Relaxed structures from a DFT study of a free-standing (010) film of 10 cation layers cut from β (C2/m) Ga2O3; indexed on a 12.2 × 3.0 × 5.8 Å cell, with 3 HF taken up on each face per 69 Å² cell

They can include metastable forms, forms that only their symmetry keeps from distorting, and reference structures, such as a clean host or a free molecule. Many lattices were held, and may come from another functional. Learned potentials proposed many of the starting structures, and made any amorphous part.

A film (6 F, 40 Ga, 6 H and 60 O atoms), relaxed in r2SCAN+rVV10:
112
Lattice="5.8131 0 0 2.8975 11.8942 0 0 0 30.6" pbc="T T F"
F 4.354 0.012 7
F 4.769 7.965 6.988
F 1.477 0.144 7.051
H 0.649 1.631 7.704
H 8.107 10.222 7.662
H 6.95 5.872 8.168
Ga 4.277 1.118 8.376
O 5.93 2.028 8.429
O 2.753 5.8 8.38
O 5.985 5.953 8.444
O 2.82 9.945 8.437
Ga 4.467 10.831 8.352
O 2.835 2.262 8.471
Ga 5.599 7.896 8.552
O 5.925 9.783 8.595
Ga 2.992 4.066 8.792
O 4.309 0.079 9.911
Ga 2.846 6.918 9.862
O 7.123 7.98 9.948
Ga 7.31 10.016 9.925
O 4.416 11.881 9.914
Ga 1.384 1.887 9.967
Ga 5.843 4.94 9.997
O 4.443 7.805 10.03
O 1.555 3.871 10.087
O 4.293 3.99 10.122
O 2.722 9.969 11.438
Ga 4.346 10.835 11.442
Ga 4.369 1.066 11.46
O 5.984 1.937 11.482
O 2.787 2.068 11.512
O 5.869 5.923 11.547
O 2.845 5.967 11.487
Ga 5.707 7.844 11.524
O 5.924 9.826 11.494
Ga 3.007 4.057 11.626
O 4.309 0.037 12.989
Ga 1.37 1.87 13.006
Ga 2.896 7.027 12.997
O 4.5 7.919 13.039
O 7.122 8.014 13.011
Ga 7.348 10.002 12.99
O 4.398 11.837 12.997
O 1.596 3.881 13.057
O 4.229 3.972 13.092
Ga 5.828 4.877 13.056
Ga 4.355 1.068 14.51
O 5.964 1.955 14.512
O 2.767 2.053 14.538
O 2.861 6.001 14.54
O 5.949 9.833 14.536
O 2.744 9.924 14.515
Ga 4.355 10.806 14.528
Ga 2.991 4.067 14.586
O 5.861 5.917 14.569
Ga 5.715 7.846 14.557
O 4.309 0.03 16.031
Ga 1.366 1.879 16.014
Ga 7.352 9.995 16.043
O 1.591 3.893 16.062
O 4.207 3.991 16.088
Ga 5.815 4.879 16.09
Ga 2.899 7.035 16.072
O 4.51 7.917 16.085
O 7.119 8.008 16.064
O 4.394 11.839 16.059
Ga 4.342 1.07 17.544
O 5.941 1.974 17.508
O 2.76 2.065 17.543
Ga 2.987 4.076 17.594
O 5.861 5.91 17.611
O 2.857 6.003 17.603
Ga 5.72 7.839 17.61
O 5.945 9.827 17.589
O 2.754 9.922 17.561
Ga 4.359 10.814 17.603
Ga 1.35 1.889 18.974
O 4.3 0.023 19.053
O 1.57 3.878 19.087
O 4.186 4.009 19.118
Ga 5.801 4.881 19.14
O 7.143 8.015 19.106
Ga 7.36 9.997 19.076
O 4.409 11.874 19.113
Ga 2.909 7.007 19.157
O 4.532 7.872 19.162
O 5.877 1.957 20.478
O 2.801 2.076 20.512
Ga 4.326 1.006 20.603
Ga 2.973 4.06 20.632
O 2.811 10.036 20.57
O 5.861 5.868 20.688
O 2.839 5.96 20.685
Ga 5.757 7.825 20.675
O 5.944 9.861 20.652
Ga 4.408 10.923 20.738
Ga 1.365 1.881 21.808
O 7.143 8.058 22.004
Ga 7.468 9.945 22.048
O 1.521 3.685 22.129
O 1.603 0.147 22.22
O 4.24 3.918 22.17
Ga 5.893 4.829 22.224
Ga 2.787 7.009 22.248
O 4.435 7.895 22.163
O 7.082 11.888 22.156
H 3.22 0.075 22.432
H 3.707 4.316 22.896
H 4.961 7.617 22.938
F 2.879 5.802 23.548
F 5.815 5.934 23.599
F 2.484 9.875 23.612

A film (6 F, 40 Ga, 6 H and 60 O atoms), relaxed in r2SCAN+rVV10:
112
Lattice="5.8131 0 0 2.8975 11.8942 0 0 0 30.6" pbc="T T F"
F 3.856 3.974 6.993
F 7.255 11.737 7.034
F 4.378 11.863 7.011
H 0.606 1.632 7.651
H 8.09 10.24 7.703
H 3.782 6.077 7.992
Ga 4.241 1.043 8.337
O 5.889 1.931 8.416
O 2.913 5.967 8.441
O 5.685 6.103 8.357
O 2.809 9.849 8.431
Ga 4.459 10.759 8.39
O 5.917 9.636 8.475
O 2.771 2.075 8.584
Ga 3.049 3.964 8.577
Ga 5.76 7.832 8.801
Ga 5.826 4.979 9.815
O 4.306 0.004 9.902
Ga 1.388 1.856 9.911
O 1.571 3.937 9.899
O 4.407 11.798 9.924
O 4.269 4.009 10.031
Ga 2.923 6.979 9.998
Ga 7.35 9.999 9.969
O 4.441 7.984 10.146
O 7.184 7.998 10.077
Ga 4.363 1.059 11.42
O 5.991 1.921 11.423
O 2.779 2.064 11.478
Ga 3.019 4.047 11.519
O 5.858 5.923 11.455
O 2.857 5.97 11.533
O 5.951 9.823 11.519
O 2.737 9.946 11.49
Ga 4.358 10.807 11.474
Ga 5.712 7.836 11.63
O 4.318 0.051 12.97
Ga 1.37 1.88 12.965
O 1.597 3.881 12.989
O 4.222 3.973 13.031
Ga 5.824 4.872 12.97
Ga 7.352 10.017 13.016
O 4.407 11.843 13.002
Ga 2.892 7.015 13.051
O 4.488 7.92 13.096
O 7.122 8.005 13.055
Ga 4.361 1.079 14.492
O 5.971 1.962 14.485
O 2.769 2.057 14.513
Ga 3 4.054 14.539
O 5.858 5.897 14.517
O 5.952 9.834 14.547
O 2.75 9.931 14.528
Ga 4.361 10.816 14.535
O 2.857 5.982 14.57
Ga 5.725 7.831 14.593
O 4.314 0.038 16.015
Ga 1.368 1.887 15.994
O 1.597 3.889 16.039
Ga 5.819 4.87 16.047
Ga 7.354 10.001 16.049
O 4.21 3.982 16.06
Ga 2.903 7.022 16.095
O 4.514 7.905 16.1
O 7.126 8.001 16.071
O 4.399 11.848 16.062
Ga 4.348 1.072 17.533
O 5.946 1.975 17.496
O 2.765 2.064 17.531
Ga 2.997 4.067 17.572
O 5.865 5.897 17.581
O 2.861 5.991 17.617
Ga 5.729 7.828 17.619
O 5.95 9.824 17.588
O 2.76 9.923 17.56
Ga 4.364 10.816 17.602
O 4.308 0.023 19.043
Ga 1.355 1.889 18.962
O 1.579 3.873 19.077
O 4.194 4.003 19.103
Ga 5.81 4.875 19.115
O 7.151 8.01 19.103
Ga 7.365 9.996 19.074
O 4.417 11.874 19.11
Ga 2.915 6.999 19.167
O 4.538 7.865 19.163
O 5.886 1.954 20.471
O 2.811 2.071 20.504
Ga 4.335 1.003 20.595
Ga 2.984 4.053 20.619
O 5.951 9.856 20.648
O 2.819 10.035 20.565
O 5.868 5.862 20.667
O 2.846 5.952 20.692
Ga 5.763 7.818 20.675
Ga 4.416 10.923 20.736
Ga 1.375 1.879 21.8
O 7.153 8.053 21.998
Ga 7.476 9.941 22.042
O 1.533 3.682 22.12
O 7.091 11.884 22.148
O 1.613 0.146 22.217
O 4.252 3.912 22.159
Ga 5.903 4.823 22.202
O 4.443 7.887 22.163
Ga 2.793 7.002 22.255
H 3.23 0.073 22.426
H 3.72 4.309 22.885
H 4.971 7.605 22.935
F 2.903 5.797 23.555
F 5.841 5.932 23.576
F 2.492 9.87 23.607

A film (6 F, 40 Ga, 6 H and 60 O atoms), relaxed in r2SCAN+rVV10:
112
Lattice="5.8131 0 0 2.8975 11.8942 0 0 0 30.7" pbc="T T F"
H 6.795 11.169 6.993
F 4.732 8.008 7.089
F 3.495 11.787 7.159
O 3.323 0.006 7.262
H 0.485 1.709 7.764
H 6.948 5.894 8.277
Ga 4.636 10.968 8.298
Ga 4.171 1.088 8.494
O 5.78 2.068 8.509
O 2.733 5.815 8.483
O 5.974 5.968 8.531
O 2.747 2.288 8.581
Ga 5.567 7.896 8.656
O 5.954 9.744 8.707
F 3.049 9.864 8.821
Ga 2.949 4.082 8.907
O 1.567 0.03 9.929
O 4.364 0.049 10.014
Ga 1.331 1.916 10.048
Ga 2.84 6.912 9.984
Ga 7.325 9.981 10.047
Ga 5.807 4.973 10.097
O 7.131 7.973 10.07
O 1.507 3.887 10.191
O 4.264 4.005 10.219
O 4.457 7.748 10.151
Ga 4.344 10.849 11.459
Ga 4.354 1.054 11.56
O 5.969 1.93 11.572
O 2.78 2.071 11.598
O 2.834 5.957 11.606
Ga 5.708 7.845 11.64
O 5.917 9.829 11.582
O 2.727 9.977 11.559
Ga 3.002 4.052 11.739
O 5.865 5.923 11.662
O 4.397 11.832 13.047
O 4.299 0.039 13.093
Ga 1.37 1.86 13.094
Ga 2.893 7.026 13.108
O 7.121 8.018 13.115
Ga 7.348 10.006 13.096
O 1.593 3.87 13.16
O 4.23 3.964 13.198
Ga 5.828 4.869 13.162
O 4.497 7.918 13.15
Ga 4.356 1.068 14.614
O 5.968 1.946 14.603
O 2.766 2.048 14.635
O 2.859 5.996 14.647
O 5.949 9.835 14.632
O 2.746 9.931 14.615
Ga 4.357 10.813 14.591
Ga 2.99 4.061 14.691
O 5.861 5.914 14.672
Ga 5.714 7.846 14.663
O 4.31 0.03 16.133
Ga 1.368 1.873 16.108
Ga 7.355 9.996 16.141
O 4.396 11.835 16.138
O 1.59 3.889 16.162
O 4.208 3.986 16.191
Ga 5.816 4.877 16.193
Ga 2.899 7.031 16.177
O 4.511 7.912 16.19
O 7.12 8.008 16.163
Ga 4.343 1.069 17.646
O 5.943 1.97 17.603
O 2.761 2.063 17.642
Ga 2.988 4.073 17.697
O 5.862 5.908 17.713
O 2.857 6 17.707
Ga 5.721 7.838 17.714
O 5.947 9.826 17.687
O 2.757 9.921 17.658
Ga 4.361 10.814 17.686
Ga 1.35 1.887 19.07
O 4.302 0.022 19.153
O 1.571 3.875 19.189
O 4.188 4.007 19.221
Ga 5.803 4.88 19.242
O 7.145 8.013 19.205
Ga 7.362 9.995 19.172
O 4.411 11.871 19.201
Ga 2.909 7.004 19.261
O 4.533 7.869 19.265
O 5.879 1.953 20.576
O 2.804 2.073 20.612
Ga 4.328 1.003 20.704
Ga 2.975 4.057 20.737
O 5.946 9.859 20.749
O 2.813 10.035 20.666
O 5.862 5.866 20.791
O 2.839 5.957 20.79
Ga 5.757 7.825 20.778
Ga 4.411 10.923 20.828
Ga 1.367 1.879 21.906
O 7.143 8.057 22.104
Ga 7.472 9.944 22.145
O 1.523 3.682 22.23
O 1.605 0.143 22.314
O 4.243 3.915 22.274
Ga 5.895 4.827 22.326
O 4.435 7.893 22.266
O 7.083 11.885 22.257
Ga 2.787 7.008 22.352
H 3.219 0.07 22.529
H 3.71 4.313 23
H 4.961 7.618 23.041
F 2.882 5.8 23.651
F 5.82 5.932 23.702
F 2.493 9.871 23.707
